Relaxed structures: P-3m1 TiSe2(0001) on R-3m LaSb5O12(10-11)

8 cells of TiSe2(0001) on 2 of LaSb5O12(10-11), with [11-20] along [01-1-1]; the film is strained by +2.7% and −4.6% in the plane and +1.6% along its normal. The learned potential PET-MAD placed the film on the substrate, for up to three pairs of terminations. DFT then relaxed up to 6 Å on each side of the interface, with the rest of the substrate held and the rest of the film rigid, and the same atoms of each slab alone.

The strained slab of P-3m1 TiSe2(0001) alone (32 Se and 16 Ti atoms), relaxed in r2SCAN+rVV10:
48
Lattice="3.0515 6.1866 0 -10.7449 6.1866 0 0 0 22.4" pbc="T T F"
Se -4.878 3.182 6.542
Se -1.428 3.18 6.542
Se -10.257 6.273 6.542
Se -6.81 6.273 6.542
Se -3.36 6.273 6.542
Se 0.089 6.272 6.542
Se -8.724 9.368 6.542
Se -5.275 9.367 6.542
Ti -1.26 1.141 8.075
Ti -6.65 4.234 8.081
Ti -3.203 4.231 8.079
Ti 0.249 4.235 8.082
Ti -8.556 7.322 8.079
Ti -5.107 7.327 8.076
Ti -1.658 7.322 8.077
Ti -7.051 10.419 8.08
Se -3.044 2.186 9.609
Se 0.404 2.186 9.61
Se -8.412 5.281 9.612
Se -4.962 5.28 9.611
Se -1.513 5.281 9.611
Se 1.936 5.281 9.612
Se -6.891 8.373 9.61
Se -3.443 8.372 9.61
Se -4.778 3.248 12.675
Se -1.329 3.248 12.675
Se -10.151 6.342 12.675
Se -6.702 6.342 12.675
Se -3.253 6.342 12.675
Se 0.196 6.342 12.675
Se -8.625 9.435 12.675
Se -5.176 9.435 12.675
Ti -1.174 1.19 14.209
Ti -6.546 4.283 14.209
Ti -3.097 4.283 14.209
Ti 0.352 4.283 14.209
Ti -8.469 7.377 14.209
Ti -5.02 7.376 14.209
Ti -1.571 7.377 14.209
Ti -6.944 10.47 14.209
Se -2.928 2.251 15.741
Se 0.521 2.251 15.741
Se -8.301 5.345 15.741
Se -4.852 5.345 15.741
Se -1.403 5.345 15.741
Se 2.046 5.344 15.741
Se -6.775 8.438 15.741
Se -3.326 8.438 15.741
